Relaxed structures: Fm-3m KCl(100) on Pa-3 MgSe2(100)

2 cells of KCl(100) on 1 of MgSe2(100), with [010] along [010]; the film is strained by +3.2% and +3.2% in the plane and −0.7% along its normal. The learned potential PET-MAD placed the film on the substrate, for up to three pairs of terminations. DFT then relaxed up to 6 Å on each side of the interface, with the rest of the substrate held and the rest of the film rigid, and the same atoms of each slab alone.

The interface (12 Cl, 12 K, 12 Mg and 24 Se atoms), relaxed in r2SCAN+rVV10:
60
Lattice="6.4411 0 0 0 6.4411 0 0 0 50.4" pbc="T T F"
Se 5.731 0.814 7.22
Se 3.928 4.031 7.216
Mg 3.337 0.027 8.146
Mg 6.322 3.251 8.147
Se 2.534 2.607 8.537
Se 0.686 5.831 8.54
Se 5.732 2.509 10.571
Se 3.929 5.727 10.572
Mg 3.185 3.2 11.163
Mg 0.034 6.424 11.166
Se 2.534 0.686 11.891
Se 0.686 3.907 11.891
Se 5.755 0.686 13.74
Se 3.907 3.907 13.74
Mg 3.22 0 14.426
Mg 0 3.22 14.426
Se 2.534 2.534 15.112
Se 0.686 5.755 15.112
Se 5.755 2.534 16.96
Se 3.907 5.755 16.96
Mg 0 0 17.646
Mg 3.22 3.22 17.646
Se 2.534 0.686 18.332
Se 0.686 3.907 18.332
Se 5.752 0.696 20.167
Se 3.904 3.917 20.166
Mg 6.418 3.218 20.886
Mg 3.236 6.436 20.887
Se 2.53 2.537 21.526
Se 0.682 5.76 21.534
Se 5.736 2.595 23.49
Se 3.917 5.816 23.494
Mg 0.063 0.054 24.021
Mg 3.144 3.274 24.001
Se 2.503 0.813 24.756
Se 0.71 4.028 24.758
Cl 6.363 0.255 27.54
Cl 3.227 3.474 27.582
K 3.215 0.2 27.77
K 6.372 3.42 27.762
K 6.4 0.235 30.738
K 3.184 3.455 30.75
Cl 3.176 0.237 30.801
Cl 6.406 3.458 30.797
K 3.173 0.239 33.869
Cl 6.394 0.239 33.869
Cl 3.173 3.459 33.869
K 6.394 3.459 33.869
Cl 3.173 0.239 36.969
K 6.394 0.239 36.969
K 3.173 3.459 36.969
Cl 6.394 3.459 36.969
K 3.186 0.247 40.075
Cl 6.388 0.237 40.072
Cl 3.167 3.457 40.072
K 6.406 3.468 40.075
Cl 3.174 0.237 43.174
K 6.396 0.239 43.151
K 3.176 3.46 43.151
Cl 6.395 3.457 43.174

The strained slab of Fm-3m KCl(100) alone (12 Cl and 12 K atoms), relaxed in r2SCAN+rVV10:
24
Lattice="6.4411 0 0 0 6.4411 0 0 0 28.8" pbc="T T F"
Cl 6.404 0.245 6.644
Cl 3.183 3.461 6.648
K 3.188 0.242 6.664
K 6.402 3.463 6.676
K 6.402 0.249 9.743
K 3.17 3.466 9.744
Cl 6.395 3.474 9.747
Cl 3.175 0.248 9.75
K 3.167 0.242 12.851
Cl 6.388 0.242 12.851
Cl 3.167 3.463 12.851
K 6.388 3.463 12.851
Cl 3.167 0.242 15.951
K 6.388 0.242 15.951
K 3.167 3.463 15.951
Cl 6.388 3.463 15.951
Cl 6.382 0.24 19.054
K 3.179 0.251 19.057
Cl 3.161 3.461 19.054
K 6.4 3.471 19.057
K 6.39 0.243 22.133
K 3.169 3.463 22.133
Cl 3.168 0.24 22.156
Cl 6.389 3.461 22.156
